Relaxed structures from a DFT study of these cases:
- bis(cyclopentadienyl)dimethylhafnium adsorbed on a full inhibitor layer of acetylacetone (enol) (bound by Hacac + OH* → C5H7O2* + H2O; 3.3 per nm²) on amorphous HfO2 with 6.7 OH per nm²
- the reaction [C5H7O2]* + HfCp2Me2 → Me* + [C5H7O2]Hf(C5H5)2Me* (HfCp2Me2 = bis(cyclopentadienyl)dimethylhafnium) at a full inhibitor layer of acetylacetone (enol) (bound by Hacac + OH* → C5H7O2* + H2O; 3.3 per nm²) on amorphous HfO2 with 6.7 OH per nm²
- the reaction O-H* + HfCp2Me2 → O-Hf(C5H5)2Me* + CH4 (HfCp2Me2 = bis(cyclopentadienyl)dimethylhafnium) at a full inhibitor layer of acetylacetone (enol) (bound by Hacac + OH* → C5H7O2* + H2O; 3.3 per nm²) on amorphous HfO2 with 6.7 OH per nm²
- the reaction O-H* + HfCp2Me2 → O-Hf(C5H5)Me2* + CpH (HfCp2Me2 = bis(cyclopentadienyl)dimethylhafnium) at a full inhibitor layer of acetylacetone (enol) (bound by Hacac + OH* → C5H7O2* + H2O; 3.3 per nm²) on amorphous HfO2 with 6.7 OH per nm²
- bis(cyclopentadienyl)dimethylhafnium adsorbed on a full inhibitor layer of acetylacetone (enol) (bound by Hacac + OH* → C5H7O2* + H2O; 3.3 per nm²), less one molecule per cell, on amorphous HfO2 with 6.7 OH per nm²
- the reaction [C5H7O2]* + HfCp2Me2 → Me* + [C5H7O2]Hf(C5H5)2Me* (HfCp2Me2 = bis(cyclopentadienyl)dimethylhafnium) at a full inhibitor layer of acetylacetone (enol) (bound by Hacac + OH* → C5H7O2* + H2O; 3.3 per nm²), less one molecule per cell, on amorphous HfO2 with 6.7 OH per nm²
- the reaction O-H* + HfCp2Me2 → O-Hf(C5H5)2Me* + CH4 (HfCp2Me2 = bis(cyclopentadienyl)dimethylhafnium) at a full inhibitor layer of acetylacetone (enol) (bound by Hacac + OH* → C5H7O2* + H2O; 3.3 per nm²), less one molecule per cell, on amorphous HfO2 with 6.7 OH per nm²
- the reaction O-H* + HfCp2Me2 → O-Hf(C5H5)Me2* + CpH (HfCp2Me2 = bis(cyclopentadienyl)dimethylhafnium) at a full inhibitor layer of acetylacetone (enol) (bound by Hacac + OH* → C5H7O2* + H2O; 3.3 per nm²), less one molecule per cell, on amorphous HfO2 with 6.7 OH per nm²

They can include metastable forms and reference structures, such as a clean host or a free molecule. Learned potentials proposed many of the starting structures, and made any amorphous part.

A slab (C26H44Hf29O66), relaxed in r2SCAN+rVV10 with the first 49 atoms held:
165
Lattice="11.0452 0 0 -0.3012 10.8186 0 0 0 32.5" pbc="T T F"
H 3.936 6.808 6
O 4.147 7.473 6.655
H 0.503 1.544 7.021
H 2.618 3.776 7.005
O 1.034 0.885 7.479
O 1.971 3.436 7.627
H 6.892 8.544 7.691
O 1.544 9.102 7.869
O 9.528 8.735 8.066
Hf 3.057 7.979 8.209
H 4.377 10.627 8.22
O 2.018 6.307 8.3
O 4.565 9.685 8.312
O 6.901 8.257 8.61
Hf -0.088 9.996 8.559
O 10.165 4.413 8.75
Hf 2.333 1.742 8.914
O 4.261 1.958 8.916
Hf 1.026 4.792 8.981
H 6.879 6.044 8.958
O 9.872 0.572 9.287
O 6.962 5.309 9.578
O 7.571 2.533 9.751
Hf 8.725 8.243 9.782
O 1.72 0.124 9.932
Hf 5.617 9.168 10.042
O 1.548 3.061 10.13
Hf 8.717 4.309 10.109
O 3.958 7.954 10.117
Hf 5.618 2.347 10.356
O 9.403 6.454 10.389
O 10.53 9.066 10.431
O 5.564 0.263 10.567
Hf 8.797 1.012 10.78
O 7.66 9.826 10.836
O 0.983 5.385 10.872
O 5.046 4.194 10.951
O 6.887 7.56 10.973
O 9.74 2.813 11.216
Hf 6.206 5.764 11.69
O 1.466 8.172 11.661
Hf 0.733 10.249 11.7
Hf -0.152 6.857 11.828
Hf 0.517 3.438 11.92
O 7.726 4.499 11.956
O 4.279 2.079 12.061
O 6.846 1.814 12.203
Hf 3.387 7.977 12.179
O 5.192 9.052 12.168
O 9.997 0.184 12.251
O 4.172 6.154 12.341
O 1.038 1.488 12.373
O 10.302 5.032 12.645
O 2.831 10.226 12.641
Hf 5.106 0.305 12.708
Hf 4.046 3.988 12.77
O 9.373 8.121 12.771
Hf 7.341 8.721 12.757
O 2.064 4.147 13.131
O 6.723 6.899 13.423
Hf 7.428 3.163 13.573
O 5.793 4.34 13.586
O 6.607 10.427 13.621
O 0.47 9.925 13.727
O 0.387 6.871 13.87
Hf 10.784 1.064 13.995
O 0.02 3.129 14.142
O 3.047 8.156 14.241
O 8.864 1.759 14.28
O 3.809 2.824 14.524
O 8.229 4.809 14.607
Hf 10.241 5.045 14.665
Hf 10.133 8.575 14.695
O 4.392 0.236 14.799
Hf 2.232 10.117 14.798
O 7.908 8.663 14.918
Hf 1.919 3.372 15.021
O 6.561 1.895 15.128
O 1.593 1.216 15.182
O 3.335 5.33 15.215
Hf 7.914 0.187 15.252
Hf 7.51 6.598 15.255
Hf 1.896 6.851 15.284
O 9.612 10.5 15.344
H 5.024 7.145 15.454
O 9.541 6.81 15.592
O 0.914 5.06 15.781
O 0.871 8.575 15.804
Hf 4.789 1.929 15.945
O 5.595 6.704 16.107
O 9.773 3.703 16.509
O 5.58 3.813 16.743
H 6.527 3.995 16.837
O 3.091 3.36 16.865
Hf 4.182 5.323 17.009
O 3.102 7.169 17.007
O 2.738 9.934 17
H 3.301 8.109 17.126
O 7.317 0.016 17.16
O 7.748 5.621 17.178
H 9.917 1.409 17.531
H 0.682 2.512 17.602
H 2.645 3.146 17.687
C 10.136 3.955 17.691
H 9.933 9.623 17.756
O 4.335 1.295 17.884
H 8.19 7.933 18.034
H 1.108 4.189 18.091
C 8.62 5.837 18.071
H 0.973 8.219 18.052
C 2.116 10.027 18.108
C 0.383 3.381 18.189
C 9.908 0.867 18.463
C 9.533 4.894 18.536
H 4.506 9.892 18.532
C 8.754 7.215 18.626
H 9.805 7.504 18.633
C 9.742 10.29 18.581
O 2.833 5.234 18.69
C 3.404 1.339 18.764
O 5.462 5.588 18.822
C 1.538 8.815 18.767
C 2.4 0.396 18.86
H 7.609 2.876 18.856
H 6.232 7.925 18.855
Hf 7.664 0.047 19.082
H 5.974 2.294 19.111
H 2.379 8.207 19.116
H 0.339 3.093 19.237
C 7.003 2.173 19.436
H 10.081 5.152 19.434
C 5.132 9.761 19.396
C 6.093 8.741 19.545
H 4.255 3.125 19.633
H 0.937 9.097 19.626
H 1.731 0.45 19.71
H 8.387 7.247 19.651
C 9.677 1.394 19.755
C 3.44 2.429 19.808
H 2.494 2.972 19.804
C 2.837 5.659 19.898
H 0.831 6.358 19.885
C 9.594 9.953 19.947
H 9.491 2.427 19.996
C 5.265 5.683 20.064
H 7.359 5.408 20.424
H 9.665 8.966 20.37
H 7.07 2.477 20.487
C 5.256 10.638 20.494
C 1.497 5.811 20.554
C 3.992 5.892 20.626
C 9.675 0.324 20.672
H 5.001 0.719 20.668
H 1.052 4.825 20.716
H 3.536 2.006 20.809
C 6.795 8.979 20.752
C 6.435 5.508 20.988
H 7.592 8.382 21.165
C 6.282 10.153 21.333
H 1.57 6.326 21.51
H 6.289 4.592 21.566
H 9.496 0.397 21.734
H 3.914 6.124 21.679
H 6.491 6.336 21.696
H 6.627 10.617 22.246

A slab (C15H32Hf28O66), relaxed in r2SCAN+rVV10 with the first 49 atoms held:
141
Lattice="11.0452 0 0 -0.3012 10.8186 0 0 0 30" pbc="T T F"
H 3.936 6.808 6
O 4.147 7.473 6.655
H 0.503 1.544 7.021
H 2.618 3.776 7.005
O 1.034 0.885 7.479
O 1.971 3.436 7.627
H 6.892 8.544 7.691
O 1.544 9.102 7.87
O 9.528 8.735 8.066
Hf 3.057 7.979 8.209
H 4.377 10.627 8.22
O 2.018 6.307 8.3
O 4.565 9.685 8.312
O 6.901 8.257 8.61
Hf -0.088 9.996 8.559
O 10.165 4.413 8.75
Hf 2.333 1.742 8.914
O 4.261 1.958 8.916
Hf 1.026 4.792 8.981
H 6.879 6.044 8.958
O 9.872 0.572 9.287
O 6.962 5.309 9.578
O 7.571 2.533 9.751
Hf 8.725 8.243 9.782
O 1.72 0.124 9.932
Hf 5.617 9.168 10.042
O 1.548 3.061 10.13
Hf 8.717 4.309 10.109
O 3.958 7.954 10.117
Hf 5.618 2.347 10.356
O 9.403 6.454 10.389
O 10.53 9.066 10.431
O 5.564 0.263 10.567
Hf 8.797 1.012 10.78
O 7.66 9.826 10.836
O 0.983 5.385 10.872
O 5.046 4.194 10.951
O 6.887 7.56 10.973
O 9.74 2.813 11.216
Hf 6.206 5.764 11.69
O 1.466 8.172 11.661
Hf 0.733 10.249 11.7
Hf -0.152 6.857 11.828
Hf 0.517 3.438 11.92
O 7.726 4.499 11.956
O 4.279 2.079 12.061
O 6.846 1.814 12.203
Hf 3.387 7.977 12.179
O 5.192 9.052 12.168
O 9.949 0.184 12.27
O 0.996 1.498 12.349
O 4.188 6.155 12.37
O 10.277 5.037 12.598
O 2.793 10.186 12.602
Hf 5.132 0.308 12.681
Hf 7.374 8.72 12.73
Hf 4.021 3.956 12.799
O 9.417 8.119 12.763
O 2.04 4.159 13.182
O 6.847 6.871 13.427
O 6.631 10.446 13.537
Hf 7.386 3.182 13.613
O 5.767 4.364 13.625
O 0.43 9.899 13.698
O 0.399 6.857 13.903
Hf 10.746 1.084 13.983
O -0.031 3.152 14.23
O 8.833 1.824 14.32
O 3.052 8.069 14.271
O 3.763 2.788 14.54
Hf 10.257 5.13 14.576
O 4.401 0.154 14.654
Hf 10.129 8.619 14.697
Hf 2.205 10.105 14.733
O 8.279 4.761 14.807
O 7.95 8.743 14.81
O 1.545 1.166 15.037
Hf 1.905 3.318 15.13
H 4.859 7.455 15.08
Hf 7.878 0.202 15.178
O 6.462 1.896 15.167
Hf 7.504 6.727 15.335
Hf 1.871 6.825 15.389
O 9.613 10.538 15.357
O 3.278 5.273 15.486
O 9.539 6.85 15.596
O 5.439 7.093 15.775
O 0.957 8.636 15.816
O 0.793 5.021 15.852
Hf 4.606 1.701 15.996
H 6.154 3.702 16.487
O 5.218 3.685 16.716
O 2.905 10.719 16.84
O 2.747 2.62 16.93
Hf 4.553 5.63 16.942
O 6.816 10.637 16.964
O 6.933 5.516 17.07
O 2.909 7.072 17.212
H 6.952 9.705 17.205
O 7.686 7.982 17.296
H 0.633 0.073 17.427
H 2.944 3.247 17.644
H 8.183 3.243 17.749
H 2.997 7.911 17.671
H 0.808 9.294 17.909
C 2.356 10.766 18.01
O 5.169 1.42 18.084
C 7.698 5.27 18.104
C 0.934 10.348 18.163
C 8.233 7.629 18.366
O 3.445 4.675 18.545
C 7.754 3.851 18.555
H 6.748 3.454 18.714
C 8.395 6.27 18.74
H 9.396 9.365 18.718
O 5.15 6.726 18.755
C 3.356 0.359 19.144
C 4.608 0.994 19.125
H 0.575 10.552 19.17
C 8.709 8.724 19.275
H 8.357 3.732 19.453
H 0.929 4.514 19.462
H 7.857 9.353 19.545
C 2.94 5.117 19.631
H 8.982 6.026 19.614
C 4.554 6.954 19.849
H 2.877 0.213 20.103
H 1.984 3.284 20.133
H 5.1 8.989 20.082
C 1.764 4.354 20.152
H 9.194 8.349 20.174
H 6.365 0.894 20.306
C 3.439 6.232 20.303
C 5.337 1.247 20.416
H 5.388 2.325 20.592
C 5.117 8.072 20.677
H 6.164 7.852 20.9
H 1.471 4.663 21.153
H 2.982 6.517 21.24
H 4.866 0.764 21.27
H 4.57 8.228 21.605

A slab (C27H48Hf29O66), relaxed in r2SCAN+rVV10 with the first 49 atoms held:
170
Lattice="11.0452 0 0 -0.3012 10.8186 0 0 0 32.5" pbc="T T F"
H 3.936 6.808 6
O 4.147 7.473 6.655
H 0.503 1.544 7.021
H 2.618 3.776 7.005
O 1.034 0.885 7.479
O 1.971 3.436 7.627
H 6.892 8.544 7.691
O 1.544 9.102 7.869
O 9.528 8.735 8.066
Hf 3.057 7.979 8.209
H 4.377 10.627 8.22
O 2.018 6.307 8.3
O 4.565 9.685 8.312
O 6.901 8.257 8.61
Hf -0.088 9.996 8.559
O 10.165 4.413 8.75
Hf 2.333 1.742 8.914
O 4.261 1.958 8.916
Hf 1.026 4.792 8.981
H 6.879 6.044 8.958
O 9.872 0.572 9.287
O 6.962 5.309 9.578
O 7.571 2.533 9.751
Hf 8.725 8.243 9.782
O 1.72 0.124 9.932
Hf 5.617 9.168 10.042
O 1.548 3.061 10.13
Hf 8.717 4.309 10.109
O 3.958 7.954 10.117
Hf 5.618 2.347 10.356
O 9.403 6.454 10.389
O 10.53 9.066 10.431
O 5.564 0.263 10.567
Hf 8.797 1.012 10.78
O 7.66 9.826 10.836
O 0.983 5.385 10.872
O 5.046 4.194 10.951
O 6.887 7.56 10.973
O 9.74 2.813 11.216
Hf 6.206 5.764 11.69
O 1.466 8.172 11.661
Hf 0.733 10.249 11.7
Hf -0.152 6.857 11.828
Hf 0.517 3.438 11.92
O 7.726 4.499 11.956
O 4.279 2.079 12.061
O 6.846 1.814 12.203
Hf 3.387 7.977 12.179
O 5.192 9.052 12.168
O 9.966 0.177 12.264
O 1.003 1.491 12.354
O 4.197 6.154 12.379
O 10.284 5.043 12.594
O 2.796 10.201 12.598
Hf 5.147 0.316 12.678
Hf 7.382 8.679 12.739
Hf 4.061 3.941 12.846
O 9.424 8.117 12.781
O 2.066 4.03 13.147
O 6.829 6.865 13.475
O 6.691 10.447 13.475
Hf 7.439 3.193 13.578
O 5.808 4.35 13.621
O 0.447 9.929 13.721
O 0.389 6.859 13.905
Hf 10.769 1.088 13.983
O -0.044 3.167 14.195
O 8.859 1.785 14.285
O 3.015 8.118 14.264
O 4.432 0.135 14.645
Hf 10.255 5.142 14.577
O 3.841 2.754 14.694
Hf 10.143 8.628 14.718
Hf 2.244 10.11 14.733
O 8.291 4.774 14.78
O 7.947 8.743 14.834
O 6.532 1.87 14.993
H 5.018 6.613 14.969
Hf 7.886 0.177 15.11
O 1.525 1.241 15.102
Hf 1.911 3.331 15.081
O 3.205 5.277 15.1
Hf 7.528 6.705 15.428
Hf 1.864 6.827 15.364
O 9.61 10.539 15.389
O 9.569 6.87 15.645
O 0.78 4.992 15.842
O 5.458 6.488 15.828
O 0.97 8.654 15.822
Hf 4.876 1.608 16.037
O 6.529 0.004 16.64
O 5.618 3.586 16.733
H 6.556 3.82 16.661
O 3.186 0.089 16.84
Hf 4.268 5.09 16.824
O 2.989 3.333 17.039
H 6.093 9.943 17.014
H 0.529 0.262 17.166
O 7.548 5.378 17.193
O 2.785 6.689 17.219
O 7.305 8.03 17.242
H 0.726 9.52 17.712
H 10.807 3.651 17.832
C 2.5 0.222 17.94
H 2.659 3.153 17.929
C 0.783 10.579 17.963
H 2.492 6.863 18.115
O 5.068 1.546 18.233
H 0.837 2.354 18.441
C 7.838 5.486 18.428
C 7.65 7.919 18.458
H 8.527 3.488 18.614
C 0.205 3.196 18.718
H 10.817 5.8 18.743
H 8.108 9.984 18.752
H 0.319 10.782 18.927
C 4.551 5.572 19.022
H 5.009 6.572 19.038
C 3.019 0.788 19.095
C 8.007 6.711 19.072
C 4.305 1.352 19.213
H 6.919 3.765 19.237
C 7.923 4.196 19.181
H 10.447 2.796 19.344
C 7.599 9.176 19.282
H 10.649 8.01 19.353
H 6.556 9.488 19.404
C 0.992 4.193 19.547
C 0.524 5.564 19.487
H 5.223 4.905 19.572
H 3.626 5.626 19.605
H 2.382 0.818 19.968
H 1.123 8.682 19.989
H 8.275 6.715 20.12
H 3.643 8.405 20.103
O 1.937 3.801 20.23
H 8.327 4.319 20.185
C 0.325 7.956 20.166
C 0.911 6.586 20.306
H 8.035 9.04 20.27
C 4.769 1.807 20.563
H 5.843 1.989 20.55
H 4.248 2.741 20.801
H -0.162 8.248 21.103
C 3.951 8.502 21.133
H 5.677 7.12 21.236
H 4.517 1.083 21.339
O 1.796 6.462 21.259
C 5.029 7.825 21.733
H 4.696 5.04 21.803
H 2.452 9.921 21.982
C 3.313 9.285 22.128
C 4.235 5.105 22.793
Hf 2.924 6.918 22.816
H 3.63 4.204 22.932
C 5.077 8.201 23.1
H 10.843 6.982 23.324
C 4.031 9.118 23.337
H 5.038 5.091 23.537
H 0.971 4.617 23.741
H 5.788 7.842 23.829
C 0.666 6.809 23.942
C 1.277 5.558 24.171
H 3.804 9.595 24.277
C 1.423 7.799 24.605
H 1.214 8.858 24.616
C 2.403 5.768 25.001
H 3.084 5.007 25.346
C 2.497 7.149 25.271
H 3.251 7.627 25.877

A slab (C27H48Hf29O66), relaxed in r2SCAN+rVV10 with the first 49 atoms held:
170
Lattice="11.0452 0 0 -0.3012 10.8186 0 0 0 32.5" pbc="T T F"
H 3.936 6.808 6
O 4.147 7.473 6.655
H 0.503 1.544 7.021
H 2.618 3.776 7.005
O 1.034 0.885 7.479
O 1.971 3.436 7.627
H 6.892 8.544 7.691
O 1.544 9.102 7.869
O 9.528 8.735 8.066
Hf 3.057 7.979 8.209
H 4.377 10.627 8.22
O 2.018 6.307 8.3
O 4.565 9.685 8.312
O 6.901 8.257 8.61
Hf -0.088 9.996 8.559
O 10.165 4.413 8.75
Hf 2.333 1.742 8.914
O 4.261 1.958 8.916
Hf 1.026 4.792 8.981
H 6.879 6.044 8.958
O 9.872 0.572 9.287
O 6.962 5.309 9.578
O 7.571 2.533 9.751
Hf 8.725 8.243 9.782
O 1.72 0.124 9.932
Hf 5.617 9.168 10.042
O 1.548 3.061 10.13
Hf 8.717 4.309 10.109
O 3.958 7.954 10.117
Hf 5.618 2.347 10.356
O 9.403 6.454 10.389
O 10.53 9.066 10.431
O 5.564 0.263 10.567
Hf 8.797 1.012 10.78
O 7.66 9.826 10.836
O 0.983 5.385 10.872
O 5.046 4.194 10.951
O 6.887 7.56 10.973
O 9.74 2.813 11.216
Hf 6.206 5.764 11.69
O 1.466 8.172 11.661
Hf 0.733 10.249 11.7
Hf -0.152 6.857 11.828
Hf 0.517 3.438 11.92
O 7.726 4.499 11.956
O 4.279 2.079 12.061
O 6.846 1.814 12.203
Hf 3.387 7.977 12.179
O 5.192 9.052 12.168
O 9.977 0.175 12.255
O 1.006 1.496 12.349
O 4.193 6.15 12.382
O 10.288 5.045 12.601
O 2.797 10.208 12.591
Hf 5.15 0.311 12.668
Hf 7.374 8.672 12.749
Hf 4.06 3.93 12.844
O 9.414 8.117 12.781
O 2.071 4.035 13.151
O 6.814 6.866 13.493
O 6.697 10.451 13.472
Hf 7.446 3.201 13.577
O 5.803 4.346 13.618
O 0.45 9.925 13.715
O 0.395 6.87 13.903
Hf 10.775 1.091 13.975
O -0.041 3.17 14.206
O 8.865 1.79 14.252
O 3.011 8.128 14.251
O 4.442 0.14 14.629
Hf 10.249 5.147 14.585
O 3.848 2.756 14.736
Hf 10.14 8.632 14.711
Hf 2.243 10.132 14.726
O 8.283 4.778 14.774
O 7.945 8.745 14.854
O 6.562 1.901 15.038
H 5.104 6.185 14.985
Hf 7.901 0.186 15.099
O 1.536 1.233 15.077
Hf 1.909 3.333 15.092
O 3.187 5.256 15.156
Hf 1.882 6.848 15.348
O 9.616 10.545 15.376
Hf 7.519 6.706 15.453
O 9.563 6.88 15.631
O 0.772 5.018 15.848
O 0.973 8.663 15.831
O 5.509 6.217 15.871
Hf 4.899 1.576 16.045
H 6.478 3.807 16.579
O 6.22 10.759 16.585
O 3.206 0.096 16.82
O 5.581 3.563 16.846
Hf 4.151 5.004 16.933
H 6.097 9.836 16.851
O 2.841 3.316 17.087
O 7.768 5.389 17.239
O 2.85 6.759 17.206
O 7.014 7.997 17.215
H 0.627 0.776 17.349
H 0.536 9.87 17.425
H -0.104 7.112 17.648
C 2.552 0.213 17.943
H 2.298 3.186 17.903
C 0.784 10.797 17.942
H 0.542 4.995 18.102
H 2.676 7.148 18.063
O 5.144 1.453 18.226
C 7.625 5.478 18.495
C 6.842 7.806 18.465
C 10.733 7.395 18.674
H 9.67 7.648 18.733
H 5.149 9.037 18.84
H 0.252 8.293 18.935
H 0.679 0.013 18.951
H 7.072 3.504 19.009
H 8.813 3.782 18.968
H 6.679 9.869 19.037
C 3.168 0.572 19.13
C 7.206 6.645 19.148
C 4.458 1.112 19.224
C 0.417 5.083 19.177
C 4.174 5.287 19.207
C 6.171 8.919 19.221
C 7.86 4.218 19.273
O 1.282 2.935 19.367
H 4.365 6.317 19.533
H 3.178 5.01 19.579
C -0.007 6.298 19.633
H 4.902 4.65 19.724
C 0.753 3.908 19.931
H 2.565 0.561 20.025
H 7.03 6.601 20.213
H 2.263 8.803 20.238
H 7.853 4.385 20.35
H 6.122 8.724 20.292
H 8.814 8.701 20.426
H 6.127 1.236 20.544
C 5.048 1.387 20.577
H 4.87 2.439 20.823
O -0.171 6.608 20.905
H 10.422 10.712 21.181
C 2.257 8.589 21.297
H 4.603 0.767 21.354
C 0.476 3.823 21.408
H 2.762 6.425 21.385
C 9.077 8.957 21.439
H 0.595 2.79 21.733
H 10.532 4.201 21.663
C 9.946 9.998 21.837
H 1.192 4.451 21.945
C 2.531 7.342 21.91
H 1.767 10.575 22.176
C 2.004 9.532 22.32
Hf 0.109 7.885 22.401
H 8.032 7.389 22.618
C 8.665 8.264 22.595
C 2.43 7.511 23.305
C 10.039 9.968 23.254
C 2.095 8.864 23.563
C 9.254 8.894 23.719
H 0.462 5.53 23.928
H 10.618 10.644 23.865
H 9.817 6.021 24.049
C 10.846 6.393 24.056
H 2.572 6.746 24.051
H 1.942 9.305 24.537
H 9.135 8.592 24.747
H -0.01 6.792 25.058

A slab (C15H32Hf28O66), relaxed in r2SCAN+rVV10 with the first 49 atoms held:
141
Lattice="11.0452 0 0 -0.3012 10.8186 0 0 0 30" pbc="T T F"
H 3.936 6.808 6
O 4.147 7.473 6.655
H 0.503 1.544 7.021
H 2.618 3.776 7.005
O 1.034 0.885 7.479
O 1.971 3.436 7.627
H 6.892 8.544 7.691
O 1.544 9.102 7.87
O 9.528 8.735 8.066
Hf 3.057 7.979 8.209
H 4.377 10.627 8.22
O 2.018 6.307 8.3
O 4.565 9.685 8.312
O 6.901 8.257 8.61
Hf -0.088 9.996 8.559
O 10.165 4.413 8.75
Hf 2.333 1.742 8.914
O 4.261 1.958 8.916
Hf 1.026 4.792 8.981
H 6.879 6.044 8.958
O 9.872 0.572 9.287
O 6.962 5.309 9.578
O 7.571 2.533 9.751
Hf 8.725 8.243 9.782
O 1.72 0.124 9.932
Hf 5.617 9.168 10.042
O 1.548 3.061 10.13
Hf 8.717 4.309 10.109
O 3.958 7.954 10.117
Hf 5.618 2.347 10.356
O 9.403 6.454 10.389
O 10.53 9.066 10.431
O 5.564 0.263 10.567
Hf 8.797 1.012 10.78
O 7.66 9.826 10.836
O 0.983 5.385 10.872
O 5.046 4.194 10.951
O 6.887 7.56 10.973
O 9.74 2.813 11.216
Hf 6.206 5.764 11.69
O 1.466 8.172 11.661
Hf 0.733 10.249 11.7
Hf -0.152 6.857 11.828
Hf 0.517 3.438 11.92
O 7.726 4.499 11.956
O 4.279 2.079 12.061
O 6.846 1.814 12.203
Hf 3.387 7.977 12.179
O 5.192 9.052 12.168
O 9.951 0.148 12.263
O 0.97 1.469 12.332
O 4.201 6.15 12.349
O 10.298 5.04 12.611
O 2.804 10.204 12.592
Hf 5.152 0.317 12.665
Hf 7.388 8.68 12.74
Hf 4.038 3.971 12.834
O 9.425 8.113 12.788
O 2.065 3.834 13.15
O 6.845 6.871 13.471
O 6.682 10.439 13.487
Hf 7.453 3.195 13.577
O 5.801 4.325 13.602
O 0.462 9.912 13.72
O 0.414 6.869 13.895
Hf 10.764 1.076 13.963
O 8.856 1.762 14.221
O -0.088 3.151 14.252
O 3.039 8.14 14.255
O 4.421 0.193 14.634
Hf 10.245 5.142 14.596
H 5.22 6.236 14.728
Hf 10.159 8.619 14.717
Hf 2.254 10.111 14.73
O 8.276 4.755 14.812
O 3.197 5.293 14.775
O 3.935 2.904 14.922
O 7.962 8.753 14.866
O 6.578 1.885 15.043
Hf 7.915 0.178 15.099
O 1.547 1.214 15.064
Hf 1.858 3.259 15.155
Hf 1.9 6.831 15.343
O 9.634 10.541 15.377
Hf 7.516 6.74 15.459
O 5.533 6.136 15.642
O 9.57 6.876 15.621
O 0.804 5.041 15.809
O 1.012 8.627 15.835
Hf 4.96 1.501 16.12
Hf 4.154 4.735 16.4
H 6.56 3.673 16.507
O 6.245 10.757 16.604
O 3.185 0.079 16.842
O 5.7 3.486 16.905
H 6.177 9.827 16.888
O 2.728 3.471 17.048
H 0.544 0.178 17.147
O 3.034 6.429 17.131
O 6.651 8 17.094
O 7.761 5.555 17.311
H 4.304 8.952 17.862
H 0.728 9.484 17.85
C 2.509 0.177 17.96
H 2.549 6.338 17.973
H 10.778 7.493 17.971
C 0.787 10.563 17.988
C 5.939 7.615 18.089
O 5.09 1.425 18.267
H 0.944 4.993 18.425
C 7.084 5.468 18.378
H 9.84 6.121 18.479
H 2.731 3.694 18.564
C 6.048 6.362 18.699
C 4.982 8.618 18.652
H 0.619 0.024 18.928
H 7.037 3.426 18.922
C 10.369 6.997 18.859
H 5.532 9.497 18.998
C 3.066 0.638 19.143
C 4.358 1.158 19.263
C 7.437 4.362 19.322
C 1.251 5.487 19.344
H 8.523 4.269 19.379
H 9.679 7.678 19.355
O 3.039 3.963 19.508
H 4.395 8.215 19.474
H 5.476 6.189 19.601
C 0.451 6.619 19.792
H 2.457 0.578 20.034
C 2.336 4.974 20.003
H 7.024 4.522 20.316
C 4.933 1.461 20.611
H 5.962 1.102 20.654
H 4.955 2.547 20.731
O 0.658 7.259 20.82
C 2.862 5.46 21.308
H 4.348 1.027 21.419
H 3.903 5.159 21.42
H 2.732 6.535 21.409
H 2.284 5.012 22.121
